Relaxed surfaces of V8GaC4 (C2/m)

Miller indices refer to the conventional cell with roughly a = 13.8 Å, b = 2.9 Å, c = 9.5 Å, beta = 128.9°. A slab's termination, or an adsorbate's site, needn't be the most stable one. Unless it was free, the lattice is the bulk crystal's, which may come from another functional.

A (20-3) slab (12 C, 3 Ga and 24 V atoms), relaxed in RPBE:
39
Lattice="2.9005 0 0 -1.4503 16.6094 0 0 0 23.9497" pbc="T T F"
V 0 6.635 7.423
V 1.45 8.926 8.001
C 1.45 12.889 8.26
V 0 11.513 8.458
V 0 14.239 8.528
C 1.45 7.044 8.652
Ga 1.45 16.601 8.933
C 0 3.743 9.122
C 0 9.569 9.193
V 1.45 5.106 9.302
V 1.45 2.403 9.396
V 0 7.611 9.958
V 1.45 12.729 10.43
V 1.45 10.081 10.519
V 0 15.138 10.943
V 0 3.846 11.33
C 1.45 2.445 11.392
V 0 1.024 11.453
C 0 13.277 11.742
Ga 1.45 6.217 11.975
C 1.45 15.767 12.208
V 0 11.411 12.496
V 0 8.589 12.62
C 1.45 9.99 12.558
V 1.45 13.907 13.006
V 1.45 2.354 13.431
V 0 16.315 13.52
V 0 4.824 13.992
V 1.45 7.329 14.648
V 1.45 10.032 14.553
C 0 2.866 14.756
C 0 8.692 14.828
Ga 0 12.443 15.016
C 1.45 5.391 15.298
V 1.45 14.805 15.422
V 0 0.922 15.492
C 0 16.155 15.689
V 1.45 3.509 15.949
V 0 5.8 16.527

A (20-3) slab with N added as an adsorbate (24 C, 6 Ga, 1 N and 48 V atoms), relaxed in RPBE with the first 50 atoms held:
79
Lattice="5.801 0 0 -1.4503 16.6094 0 0 0 23.9497" pbc="T T F"
V 0 6.635 6.173
V 2.901 6.635 6.173
V 1.45 8.926 6.751
V 4.351 8.926 6.751
C 1.45 12.889 7.01
C 4.351 12.889 7.01
V 0 11.513 7.208
V 2.901 11.513 7.208
V 0 14.239 7.278
V 2.901 14.239 7.278
C 1.45 7.044 7.402
C 4.351 7.044 7.402
Ga 1.45 16.601 7.683
Ga 4.351 16.601 7.683
C 0 3.743 7.872
C 2.901 3.743 7.872
C 0 9.569 7.943
C 2.901 9.569 7.943
V 1.45 2.403 8.146
V 4.351 2.403 8.146
V 1.45 5.106 8.052
V 4.351 5.106 8.052
V 0 7.611 8.708
V 2.901 7.611 8.708
V 1.45 12.729 9.18
V 4.351 12.729 9.18
V 1.45 10.081 9.269
V 4.351 10.081 9.269
V 0 15.138 9.693
V 2.901 15.138 9.693
C 1.45 2.445 10.142
C 4.351 2.445 10.142
V 0 3.846 10.08
V 2.901 3.846 10.08
V 0 1.024 10.203
V 2.901 1.024 10.203
C 0 13.277 10.492
C 2.901 13.277 10.492
Ga 1.45 6.217 10.725
Ga 4.351 6.217 10.725
C 1.45 15.767 10.958
C 4.351 15.767 10.958
V 0 11.411 11.246
V 2.901 11.411 11.246
C 1.45 9.99 11.308
C 4.351 9.99 11.308
V 0 8.589 11.37
V 2.901 8.589 11.37
V 1.45 13.907 11.756
V 4.351 13.907 11.756
V 1.46 2.368 12.193
V 4.341 2.369 12.193
V 0.001 16.321 12.268
V 2.9 16.321 12.269
V 0 4.842 12.741
V 2.9 4.792 12.793
V 1.413 7.287 13.272
V 4.388 7.287 13.272
V 1.46 9.988 13.312
V 4.341 9.987 13.312
C 0 2.885 13.495
C 2.9 2.881 13.538
C 2.901 8.608 13.628
C 0 8.667 13.555
Ga -0.001 12.428 13.762
Ga 2.902 12.436 13.765
C 1.467 5.395 14.083
C 4.333 5.396 14.084
V 0 0.909 14.204
V 2.901 0.935 14.241
V 1.45 14.809 14.17
V 4.351 14.806 14.165
C 0.003 16.159 14.437
C 2.897 16.159 14.437
V 1.373 3.519 14.785
V 4.428 3.519 14.785
V 2.9 6.499 14.975
V 0 5.787 15.332
N 0 4.114 16.034

A (20-3) slab with N added as an adsorbate (24 C, 6 Ga, 1 N and 48 V atoms), relaxed in RPBE with the first 50 atoms held:
79
Lattice="5.801 0 0 -1.4503 16.6094 0 0 0 23.9497" pbc="T T F"
V 0 6.635 6.173
V 2.901 6.635 6.173
V 1.45 8.926 6.751
V 4.351 8.926 6.751
C 1.45 12.889 7.01
C 4.351 12.889 7.01
V 0 11.513 7.208
V 2.901 11.513 7.208
V 0 14.239 7.278
V 2.901 14.239 7.278
C 1.45 7.044 7.402
C 4.351 7.044 7.402
Ga 1.45 16.601 7.683
Ga 4.351 16.601 7.683
C 0 3.743 7.872
C 2.901 3.743 7.872
C 0 9.569 7.943
C 2.901 9.569 7.943
V 1.45 2.403 8.146
V 4.351 2.403 8.146
V 1.45 5.106 8.052
V 4.351 5.106 8.052
V 0 7.611 8.708
V 2.901 7.611 8.708
V 1.45 12.729 9.18
V 4.351 12.729 9.18
V 1.45 10.081 9.269
V 4.351 10.081 9.269
V 0 15.138 9.693
V 2.901 15.138 9.693
C 1.45 2.445 10.142
C 4.351 2.445 10.142
V 0 3.846 10.08
V 2.901 3.846 10.08
V 0 1.024 10.203
V 2.901 1.024 10.203
C 0 13.277 10.492
C 2.901 13.277 10.492
Ga 1.45 6.217 10.725
Ga 4.351 6.217 10.725
C 1.45 15.767 10.958
C 4.351 15.767 10.958
V 0 11.411 11.246
V 2.901 11.411 11.246
C 1.45 9.99 11.308
C 4.351 9.99 11.308
V 0 8.589 11.37
V 2.901 8.589 11.37
V 1.45 13.907 11.756
V 4.351 13.907 11.756
V 1.45 2.356 12.182
V 4.351 2.35 12.176
V 0 16.319 12.269
V 2.901 16.318 12.269
V -0.021 4.812 12.742
V 2.922 4.812 12.742
V 1.45 10.026 13.302
V 4.351 10.02 13.304
V 1.45 7.326 13.396
V 4.351 7.307 13.393
C -0.002 2.866 13.508
C 2.903 2.866 13.508
C -0.004 8.674 13.58
C 2.905 8.674 13.579
Ga -0.001 12.438 13.765
Ga 2.902 12.436 13.766
C 1.45 5.394 13.946
C 4.351 5.402 14.068
V 0.005 0.919 14.235
V 2.896 0.919 14.235
V 1.452 14.804 14.17
V 4.349 14.804 14.17
C 0 16.148 14.439
C 2.901 16.158 14.437
V 4.351 3.517 14.681
V 1.451 3.526 14.755
V 0.08 5.633 15.399
V 2.821 5.633 15.399
N 1.451 4.947 16.414

A (20-3) slab (24 C, 6 Ga and 48 V atoms), relaxed in RPBE with the first 50 atoms held:
78
Lattice="5.801 0 0 -1.4503 16.6094 0 0 0 23.9497" pbc="T T F"
V 0 6.635 6.173
V 2.901 6.635 6.173
V 1.45 8.926 6.751
V 4.351 8.926 6.751
C 1.45 12.889 7.01
C 4.351 12.889 7.01
V 0 11.513 7.208
V 2.901 11.513 7.208
V 0 14.239 7.278
V 2.901 14.239 7.278
C 1.45 7.044 7.402
C 4.351 7.044 7.402
Ga 1.45 16.601 7.683
Ga 4.351 16.601 7.683
C 0 3.743 7.872
C 2.901 3.743 7.872
C 0 9.569 7.943
C 2.901 9.569 7.943
V 1.45 2.403 8.146
V 4.351 2.403 8.146
V 1.45 5.106 8.052
V 4.351 5.106 8.052
V 0 7.611 8.708
V 2.901 7.611 8.708
V 1.45 12.729 9.18
V 4.351 12.729 9.18
V 1.45 10.081 9.269
V 4.351 10.081 9.269
V 0 15.138 9.693
V 2.901 15.138 9.693
C 1.45 2.445 10.142
C 4.351 2.445 10.142
V 0 3.846 10.08
V 2.901 3.846 10.08
V 0 1.024 10.203
V 2.901 1.024 10.203
C 0 13.277 10.492
C 2.901 13.277 10.492
Ga 1.45 6.217 10.725
Ga 4.351 6.217 10.725
C 1.45 15.767 10.958
C 4.351 15.767 10.958
V 0 11.411 11.246
V 2.901 11.411 11.246
C 1.45 9.99 11.308
C 4.351 9.99 11.308
V 0 8.589 11.37
V 2.901 8.589 11.37
V 1.45 13.907 11.756
V 4.351 13.907 11.756
V 1.451 2.353 12.181
V 4.35 2.353 12.181
V 0 16.314 12.269
V 2.901 16.314 12.269
V 0 4.823 12.739
V 2.9 4.824 12.739
V 1.45 10.035 13.303
V 4.352 10.035 13.303
V 1.45 7.33 13.401
V 4.351 7.33 13.401
C 0 2.867 13.505
C 2.9 2.866 13.506
C 0 8.695 13.578
C 2.901 8.695 13.577
Ga 0 12.444 13.766
Ga 2.901 12.443 13.767
C 1.45 5.387 14.046
C 4.351 5.387 14.046
V 0 0.923 14.243
V 2.901 0.922 14.244
V 1.45 14.804 14.172
V 4.351 14.804 14.172
C 0 16.155 14.439
C 2.901 16.155 14.439
V 1.45 3.506 14.699
V 4.351 3.506 14.699
V 0 5.803 15.271
V 2.901 5.803 15.272
